Relaxed structures from a DFT study of Bi on Si's site at the 30° Shockley partial in Si (Fd-3m)

They can include metastable forms and reference structures, such as a clean host or a free molecule. Learned potentials proposed many of the starting structures, and made any amorphous part.

The defect in the dipole's cell (BiSi575, charge +1), relaxed in r2SCAN:
576
Lattice="20.5541 -18.8822 0.9265 19.5229 18.8822 -0.7957 0 0 15.3992" pbc="T T T"
Si 11.993 9.029 -0.319
Si 27.556 9.85 -0.281
Si 16.498 5.888 -0.151
Si 25.379 6.672 -0.177
Si 25.36 9.023 -0.185
Si 14.234 9.806 -0.203
Si 14.262 12.172 -0.183
Si 21 2.737 -0.052
Si 16.547 3.532 -0.086
Si 23.201 3.53 -0.085
Si 23.167 5.883 -0.125
Si 18.723 6.667 -0.124
Si 18.706 9.023 -0.138
Si 20.93 9.806 -0.135
Si 20.94 12.162 -0.105
Si 16.503 12.949 -0.116
Si 23.158 12.95 -0.132
Si 23.194 15.306 -0.066
Si 16.564 15.307 -0.043
Si 18.805 16.104 -0.017
Si 12.378 -0.408 0.139
Si 18.908 -0.4 0.081
Si 14.55 0.391 0.067
Si 21.112 0.384 0.059
Si 12.422 -2.775 0.264
Si 25.756 -2.752 0.253
Si 28.089 -6.662 0.402
Si 10.288 -6.028 0.432
Si 10.284 -3.721 0.435
Si 30.331 -3.449 0.443
Si 8.044 -6.706 0.549
Si 30.325 -5.84 0.503
Si 5.877 -2.77 0.67
Si 32.609 -2.739 0.825
Si 5.952 -0.389 0.849
Si 3.788 0.41 0.941
Si 39.557 -0.411 1.066
Si 37.367 0.394 1.117
Si 4.067 2.764 1.163
Si 6.334 3.531 1.244
Si 32.845 -0.406 1.279
Si 6.378 5.895 1.319
Si 33.184 3.609 1.407
Si 31.03 2.75 1.453
Si 33.138 5.951 1.466
Si 8.626 6.648 1.518
Si 28.675 6.767 1.568
Si 28.677 9.1 1.613
Si 10.876 9.838 1.578
Si 9.185 -0.621 1.716
Si 10.949 2.696 1.68
Si 13.135 5.88 1.68
Si 26.496 5.9 1.745
Si 15.358 9.029 1.736
Si 24.251 9.802 1.749
Si 24.307 2.737 1.839
Si 13.172 3.517 1.761
Si 26.496 3.542 1.76
Si 19.838 5.88 1.81
Si 15.366 6.667 1.758
Si 22.055 6.665 1.8
Si 22.036 9.017 1.787
Si 17.59 9.808 1.783
Si 17.609 12.167 1.812
Si 24.253 12.151 1.775
Si 19.838 12.952 1.829
Si 28.825 -0.392 1.937
Si 24.467 0.383 1.935
Si 17.673 2.743 1.862
Si 19.889 3.526 1.867
Si 19.889 15.308 1.901
Si 22.114 16.106 1.883
Si 15.594 -0.398 2.041
Si 22.262 -0.407 1.976
Si 11.246 0.37 2.036
Si 17.799 0.391 2.003
Si 17.973 -16.12 2.094
Si 20.196 -15.321 2.078
Si 20.242 -12.964 2.15
Si 20.174 -3.538 2.112
Si 15.725 -2.751 2.127
Si 22.391 -2.759 2.117
Si 15.83 -12.156 2.202
Si 22.472 -12.179 2.167
Si 15.826 -9.804 2.227
Si 22.487 -9.821 2.196
Si 18.042 -9.025 2.191
Si 24.719 -9.043 2.244
Si 18.016 -6.672 2.178
Si 24.707 -6.682 2.222
Si 13.573 -5.899 2.241
Si 20.233 -5.892 2.169
Si 13.527 -3.547 2.191
Si 26.898 -3.534 2.219
Si 11.391 -9.053 2.343
Si 26.939 -5.897 2.3
Si 9.169 -2.881 2.327
Si 29.126 -2.718 2.301
Si 30.908 0.563 2.257
Si 29.201 -9.852 2.402
Si 11.376 -6.716 2.369
Si 31.452 -6.662 2.462
Si 6.94 -5.949 2.498
Si 6.96 -3.612 2.546
Si 33.704 -5.916 2.661
Si 33.753 -3.554 2.735
Si 7.256 0.368 2.697
Si 36.019 -2.781 2.816
Si 2.719 -0.407 2.859
Si 0.529 0.398 2.912
Si 36.302 -0.426 3.038
Si 34.135 0.366 3.131
Si 7.478 2.708 3.151
Si 34.211 2.746 3.307
Si 32.081 6.77 3.423
Si 9.748 3.434 3.536
Bi 29.778 3.754 3.526
Si 9.753 5.826 3.477
Si 29.795 6.325 3.544
Si 11.993 9.029 3.532
Si 11.988 6.649 3.578
Si 27.576 9.822 3.585
Si 14.315 2.737 3.728
Si 27.411 2.663 3.731
Si 16.493 5.883 3.7
Si 23.173 5.882 3.723
Si 18.719 6.665 3.728
Si 25.381 6.682 3.672
Si 18.706 9.022 3.711
Si 25.365 9.031 3.665
Si 14.232 9.81 3.651
Si 20.929 9.807 3.715
Si 14.256 12.178 3.676
Si 20.946 12.164 3.742
Si 16.497 12.95 3.741
Si 23.167 12.952 3.716
Si 27.669 0.329 3.843
Si 21.015 2.74 3.802
Si 16.54 3.526 3.767
Si 23.221 3.528 3.777
Si 16.552 15.309 3.818
Si 23.216 15.309 3.779
Si 18.791 16.104 3.839
Si 18.953 -0.395 3.92
Si 25.489 -0.434 3.914
Si 14.437 0.388 3.949
Si 21.157 0.388 3.9
Si 21.281 -16.117 3.996
Si 16.892 -15.318 4.045
Si 23.522 -15.322 4.021
Si 19.057 -2.748 4.027
Si 12.225 -0.426 4.047
Si 16.919 -12.961 4.11
Si 23.577 -12.963 4.095
Si 19.139 -12.174 4.084
Si 19.144 -9.818 4.113
Si 21.368 -9.038 4.118
Si 21.345 -6.684 4.103
Si 16.911 -5.882 4.105
Si 23.57 -5.91 4.132
Si 23.51 -3.558 4.066
Si 16.85 -3.532 4.052
Si 12.415 -2.771 4.123
Si 25.729 -2.774 4.108
Si 25.819 -12.188 4.161
Si 12.533 -9.788 4.243
Si 25.844 -9.821 4.183
Si 14.736 -9.003 4.163
Si 14.702 -6.66 4.155
Si 28.084 -9.043 4.299
Si 28.092 -6.663 4.252
Si 10.245 -5.909 4.292
Si 30.332 -5.848 4.349
Si 10.225 -3.548 4.299
Si 30.347 -3.46 4.289
Si 8.044 -6.714 4.407
Si 5.918 -2.789 4.513
Si 6.133 -0.428 4.636
Si 32.637 -2.757 4.657
Si 3.925 0.392 4.744
Si 30.949 0.563 4.73
Si 33.009 -0.434 5.03
Si 39.498 -0.41 4.957
Si 37.306 0.393 5.023
Si 4.086 2.756 5.002
Si 6.348 3.521 5.077
Si 6.386 5.888 5.16
Si 33.183 3.612 5.269
Si 33.141 5.953 5.334
Si 8.631 6.646 5.363
Si 10.875 9.84 5.429
Si 10.921 2.682 5.545
Si 13.126 5.87 5.533
Si 28.674 6.773 5.549
Si 28.678 9.104 5.523
Si 31.05 2.749 5.551
Si 13.157 3.502 5.616
Si 26.489 5.906 5.591
Si 15.36 6.66 5.609
Si 22.057 6.664 5.648
Si 15.356 9.022 5.585
Si 22.035 9.016 5.636
Si 17.589 9.803 5.633
Si 24.249 9.8 5.601
Si 24.249 12.149 5.63
Si 28.979 -0.378 5.701
Si 17.678 2.745 5.709
Si 24.3 2.737 5.728
Si 19.892 3.527 5.717
Si 26.486 3.55 5.684
Si 19.841 5.881 5.659
Si 17.613 12.162 5.659
Si 19.842 12.95 5.676
Si 19.897 15.307 5.743
Si 22.124 16.107 5.723
Si 15.629 -0.398 5.846
Si 17.825 0.393 5.825
Si 24.433 0.382 5.839
Si 20.19 -15.319 5.935
Si 22.237 -0.409 5.858
Si 17.964 -16.12 5.955
Si 20.238 -12.962 6.003
Si 15.832 -12.155 6.049
Si 22.468 -12.175 6.02
Si 22.487 -9.816 6.047
Si 18.042 -9.025 6.044
Si 18.013 -6.672 6.034
Si 20.23 -5.894 6.023
Si 13.534 -3.55 6.041
Si 20.17 -3.54 5.966
Si 15.731 -2.751 5.97
Si 22.386 -2.761 5.973
Si 11.089 0.351 5.987
Si 15.826 -9.804 6.08
Si 24.721 -9.037 6.096
Si 24.712 -6.675 6.072
Si 13.579 -5.901 6.086
Si 26.948 -5.887 6.148
Si 26.912 -3.521 6.066
Si 29.152 -2.708 6.138
Si 11.391 -9.054 6.178
Si 11.38 -6.719 6.173
Si 29.202 -9.854 6.251
Si 31.447 -6.66 6.318
Si 9.143 -2.87 6.306
Si 6.934 -5.952 6.356
Si 6.942 -3.616 6.425
Si 33.694 -5.906 6.522
Si 33.737 -3.539 6.606
Si 35.998 -2.77 6.677
Si 2.782 -0.406 6.656
Si 0.589 0.397 6.721
Si 7.091 0.396 6.65
Si 36.163 -0.407 6.935
Si 9.141 -0.618 6.961
Si 33.956 0.414 7.045
Si 7.45 2.726 7.021
Si 34.195 2.777 7.181
Si 9.746 5.831 7.331
Si 32.036 6.725 7.279
Si 9.732 3.443 7.392
Si 29.842 3.545 7.424
Si 29.841 5.91 7.39
Si 11.984 6.65 7.428
Si 11.993 9.029 7.381
Si 16.498 5.888 7.549
Si 25.378 6.673 7.528
Si 25.359 9.024 7.517
Si 14.234 9.807 7.498
Si 27.556 9.85 7.451
Si 14.261 12.173 7.52
Si 27.843 0.406 7.639
Si 14.328 2.737 7.574
Si 27.653 2.75 7.566
Si 16.547 3.532 7.615
Si 23.201 3.53 7.644
Si 23.167 5.882 7.576
Si 18.723 6.667 7.578
Si 18.707 9.023 7.562
Si 20.93 9.806 7.566
Si 20.94 12.162 7.595
Si 23.158 12.95 7.569
Si 16.503 12.95 7.584
Si 23.195 15.306 7.634
Si 25.629 -0.405 7.734
Si 21 2.737 7.66
Si 16.563 15.309 7.658
Si 18.804 16.104 7.682
Si 21.295 -16.117 7.839
Si 12.378 -0.408 7.84
Si 18.909 -0.4 7.782
Si 14.55 0.391 7.768
Si 21.112 0.383 7.764
Si 16.89 -15.318 7.907
Si 23.534 -15.323 7.861
Si 23.583 -12.964 7.939
Si 19.137 -12.173 7.936
Si 16.839 -3.537 7.905
Si 23.528 -3.54 7.914
Si 19.046 -2.752 7.88
Si 16.915 -12.959 7.964
Si 25.825 -12.193 8.005
Si 19.148 -9.816 7.965
Si 25.846 -9.825 8.03
Si 14.711 -9.029 8.015
Si 21.372 -9.033 7.969
Si 14.683 -6.679 8.008
Si 21.354 -6.676 7.953
Si 16.894 -5.89 7.957
Si 23.581 -5.897 7.981
Si 12.422 -2.775 7.966
Si 25.755 -2.754 7.954
Si 12.497 -9.811 8.096
Si 28.084 -9.042 8.148
Si 28.088 -6.662 8.103
Si 10.288 -6.028 8.137
Si 10.284 -3.72 8.136
Si 30.331 -3.449 8.147
Si 30.324 -5.84 8.204
Si 8.044 -6.706 8.262
Si 5.877 -2.77 8.371
Si 32.601 -2.72 8.527
Si 5.953 -0.39 8.548
Si 3.789 0.41 8.64
Si 39.558 -0.411 8.767
Si 37.369 0.395 8.82
Si 4.069 2.765 8.861
Si 6.335 3.532 8.942
Si 32.825 -0.378 8.982
Si 6.378 5.896 9.018
Si 33.124 3.61 9.133
Si 33.141 5.948 9.182
Si 8.627 6.649 9.217
Si 28.697 6.722 9.309
Si 28.689 9.062 9.331
Si 10.876 9.84 9.278
Si 9.185 -0.621 9.416
Si 10.948 2.696 9.379
Si 30.916 2.872 9.374
Si 13.135 5.88 9.38
Si 26.504 5.895 9.437
Si 15.358 9.028 9.436
Si 13.171 3.518 9.461
Si 26.542 3.542 9.494
Si 19.839 5.88 9.512
Si 15.366 6.667 9.458
Si 22.057 6.665 9.503
Si 22.036 9.017 9.489
Si 17.589 9.808 9.483
Si 24.251 9.801 9.452
Si 17.609 12.167 9.512
Si 24.253 12.15 9.476
Si 19.837 12.952 9.528
Si 28.831 -0.383 9.647
Si 24.474 0.387 9.641
Si 17.671 2.743 9.565
Si 24.343 2.74 9.555
Si 19.886 3.526 9.573
Si 19.889 15.309 9.6
Si 22.114 16.106 9.582
Si 15.594 -0.4 9.742
Si 22.269 -0.404 9.678
Si 11.245 0.37 9.736
Si 17.798 0.391 9.704
Si 17.983 -16.119 9.802
Si 20.204 -15.319 9.781
Si 20.245 -12.962 9.85
Si 20.176 -3.537 9.813
Si 15.724 -2.753 9.828
Si 22.394 -2.756 9.819
Si 15.828 -12.155 9.904
Si 22.474 -12.178 9.867
Si 15.825 -9.806 9.929
Si 22.488 -9.819 9.896
Si 18.041 -9.025 9.892
Si 24.721 -9.041 9.944
Si 18.016 -6.672 9.879
Si 24.709 -6.679 9.922
Si 13.571 -5.903 9.942
Si 20.233 -5.891 9.87
Si 13.526 -3.55 9.892
Si 26.902 -3.53 9.92
Si 11.388 -9.06 10.049
Si 26.94 -5.893 10.001
Si 9.169 -2.88 10.028
Si 29.126 -2.709 10.002
Si 30.892 0.608 9.961
Si 29.201 -9.851 10.102
Si 11.376 -6.722 10.071
Si 31.452 -6.66 10.162
Si 6.938 -5.946 10.205
Si 6.959 -3.609 10.248
Si 33.701 -5.907 10.36
Si 33.748 -3.543 10.435
Si 7.256 0.369 10.397
Si 36.016 -2.776 10.515
Si 2.72 -0.407 10.559
Si 0.531 0.398 10.611
Si 36.295 -0.421 10.737
Si 34.131 0.382 10.829
Si 7.478 2.709 10.851
Si 34.21 2.763 11.005
Si 32.031 6.72 11.122
Si 9.748 3.435 11.236
Si 29.786 3.725 11.239
Si 9.753 5.826 11.177
Si 29.79 6.032 11.243
Si 11.993 9.03 11.232
Si 11.988 6.649 11.277
Si 14.232 9.811 11.349
Si 27.581 9.813 11.284
Si 14.312 2.737 11.427
Si 27.652 2.766 11.417
Si 16.492 5.883 11.399
Si 23.181 5.881 11.423
Si 18.718 6.666 11.427
Si 25.392 6.674 11.372
Si 18.705 9.022 11.41
Si 25.368 9.024 11.364
Si 20.928 9.808 11.415
Si 14.255 12.18 11.372
Si 20.945 12.164 11.442
Si 16.497 12.952 11.439
Si 23.166 12.952 11.416
Si 27.694 0.399 11.541
Si 21.021 2.74 11.502
Si 16.536 3.526 11.466
Si 23.23 3.527 11.477
Si 16.551 15.311 11.515
Si 23.215 15.31 11.479
Si 18.791 16.104 11.538
Si 18.953 -0.397 11.619
Si 25.522 -0.402 11.614
Si 14.436 0.387 11.648
Si 21.158 0.387 11.599
Si 21.29 -16.117 11.695
Si 16.893 -15.314 11.743
Si 23.528 -15.32 11.721
Si 19.055 -2.75 11.727
Si 12.224 -0.427 11.746
Si 16.924 -12.958 11.809
Si 23.579 -12.961 11.794
Si 19.143 -12.171 11.783
Si 19.148 -9.815 11.813
Si 21.371 -9.033 11.818
Si 21.35 -6.677 11.803
Si 16.904 -5.891 11.805
Si 23.576 -5.899 11.831
Si 16.848 -3.539 11.752
Si 23.524 -3.544 11.766
Si 12.415 -2.773 11.822
Si 25.744 -2.749 11.807
Si 25.821 -12.186 11.86
Si 12.511 -9.83 11.943
Si 25.845 -9.819 11.882
Si 14.716 -9.026 11.863
Si 14.694 -6.678 11.855
Si 28.085 -9.04 11.999
Si 28.093 -6.661 11.951
Si 10.244 -5.911 11.992
Si 30.332 -5.843 12.049
Si 10.224 -3.55 11.999
Si 30.347 -3.455 11.988
Si 8.045 -6.721 12.107
Si 5.915 -2.784 12.212
Si 6.132 -0.425 12.336
Si 32.632 -2.738 12.357
Si 3.925 0.394 12.444
Si 30.938 0.604 12.416
Si 32.991 -0.407 12.725
Si 39.498 -0.41 12.656
Si 37.306 0.394 12.72
Si 4.087 2.757 12.703
Si 6.349 3.521 12.777
Si 33.142 3.614 12.949
Si 6.386 5.889 12.86
Si 30.94 2.862 13.044
Si 33.148 5.951 13.018
Si 8.632 6.647 13.063
Si 10.875 9.841 13.129
Si 10.92 2.682 13.244
Si 13.126 5.87 13.233
Si 28.694 6.727 13.205
Si 28.689 9.065 13.204
Si 13.155 3.502 13.316
Si 26.536 3.546 13.34
Si 26.5 5.898 13.296
Si 15.36 6.66 13.308
Si 22.059 6.664 13.345
Si 15.356 9.022 13.283
Si 22.035 9.016 13.334
Si 17.589 9.803 13.332
Si 24.25 9.798 13.298
Si 24.249 12.147 13.328
Si 28.989 -0.363 13.39
Si 17.676 2.744 13.406
Si 24.338 2.741 13.41
Si 19.889 3.527 13.41
Si 19.842 5.881 13.357
Si 17.612 12.162 13.358
Si 19.841 12.95 13.375
Si 19.897 15.308 13.442
Si 22.123 16.107 13.423
Si 15.629 -0.4 13.545
Si 17.824 0.392 13.523
Si 24.44 0.388 13.533
Si 17.975 -16.119 13.645
Si 20.197 -15.318 13.631
Si 22.243 -0.405 13.556
Si 20.241 -12.961 13.702
Si 15.833 -12.152 13.747
Si 22.47 -12.172 13.719
Si 22.489 -9.814 13.746
Si 18.042 -9.024 13.742
Si 18.014 -6.672 13.732
Si 20.231 -5.891 13.721
Si 13.533 -3.554 13.74
Si 20.173 -3.538 13.665
Si 15.73 -2.754 13.669
Si 22.389 -2.757 13.671
Si 11.088 0.351 13.686
Si 15.826 -9.804 13.778
Si 24.723 -9.034 13.795
Si 24.715 -6.671 13.771
Si 13.577 -5.906 13.784
Si 26.95 -5.881 13.846
Si 26.917 -3.514 13.764
Si 29.155 -2.695 13.835
Si 11.389 -9.062 13.871
Si 11.379 -6.726 13.87
Si 29.202 -9.853 13.95
Si 31.447 -6.659 14.016
Si 6.932 -5.949 14.048
Si 9.143 -2.87 14.004
Si 6.941 -3.614 14.122
Si 33.694 -5.906 14.217
Si 33.738 -3.539 14.296
Si 35.999 -2.771 14.375
Si 2.781 -0.405 14.356
Si 0.589 0.397 14.42
Si 7.091 0.397 14.351
Si 36.162 -0.407 14.631
Si 9.141 -0.618 14.66
Si 33.955 0.414 14.738
Si 7.449 2.726 14.722
Si 34.2 2.775 14.839
Si 29.838 3.546 15.026
Si 9.745 5.831 15.031
Si 32.037 6.725 14.962
Si 9.732 3.443 15.092
Si 29.842 5.911 15.081
Si 11.984 6.649 15.128
Si 27.846 0.408 15.328
Si 14.328 2.737 15.273
Si 27.654 2.752 15.256
Si 25.631 -0.403 15.431
Si 21.295 -16.117 15.538
Si 16.892 -15.317 15.586
Si 23.534 -15.323 15.562
Si 23.583 -12.964 15.638
Si 19.138 -12.172 15.635
Si 16.838 -3.537 15.603
Si 23.529 -3.539 15.613
Si 19.046 -2.752 15.578
Si 16.916 -12.959 15.658
Si 25.825 -12.193 15.705
Si 19.149 -9.815 15.662
Si 25.846 -9.825 15.729
Si 14.711 -9.029 15.712
Si 21.373 -9.033 15.668
Si 14.683 -6.679 15.707
Si 21.355 -6.676 15.651
Si 16.894 -5.89 15.656
Si 23.581 -5.896 15.68
Si 12.497 -9.811 15.791
Si 28.084 -9.042 15.847
